Relaxed crystal structures

K2SrTh2Mo6O24 (P-1), relaxed in HSE06:
{"group": "P-1", "cell": {"a": 7.973, "b": 8.316, "c": 16.018, "alpha": 101.69, "beta": 102.85, "gamma": 96.63}, "sites": [["K", "2i", 0.1445, -0.007, 0.1584], ["K", "2i", 0.1981, 0.2204, 0.4396], ["Sr", "2i", 0.3392, 0.8668, 0.8407], ["Th", "2i", 0.0537, 0.5004, 0.1606], ["Th", "2i", 0.3117, 0.8086, 0.5025], ["Mo", "2i", 0.0889, 0.5496, 0.648], ["Mo", "2i", 0.1428, 0.175, 0.6666], ["Mo", "2i", 0.2269, 0.2537, 0.9963], ["Mo", "2i", 0.389, 0.6652, 0.0191], ["Mo", "2i", 0.4603, 0.8679, 0.316], ["Mo", "2i", 0.4806, 0.5076, 0.6613], ["O", "2i", 0.0413, 0.6701, 0.7451], ["O", "2i", 0.0547, 0.3252, 0.9211], ["O", "2i", 0.0531, 0.8819, 0.419], ["O", "2i", 0.0865, 0.3657, 0.7289], ["O", "2i", 0.1222, 0.0446, 0.7343], ["O", "2i", 0.1219, 0.5504, 0.4141], ["O", "2i", 0.1249, 0.2502, 0.0846], ["O", "2i", 0.1348, 0.7054, 0.5923], ["O", "2i", 0.191, 0.05, 0.9373], ["O", "2i", 0.2129, 0.3868, 0.5987], ["O", "2i", 0.2144, 0.6555, 0.9214], ["O", "2i", 0.2515, 0.763, 0.2553], ["O", "2i", 0.27, 0.5434, 0.0747], ["O", "2i", 0.2762, 0.0509, 0.5963], ["O", "2i", 0.3189, 0.4386, 0.2628], ["O", "2i", 0.3506, 0.614, 0.7272], ["O", "2i", 0.3864, 0.3881, 0.9407], ["O", "2i", 0.4097, 0.8646, 0.0798], ["O", "2i", 0.4065, 0.2864, 0.7253], ["O", "2i", 0.4127, 0.997, 0.417], ["O", "2i", 0.4681, 0.6917, 0.4062], ["O", "2i", 0.4562, 0.2593, 0.0606], ["O", "2i", 0.4847, 0.6362, 0.5867], ["O", "2i", 0.4958, 0.0255, 0.2641]]}
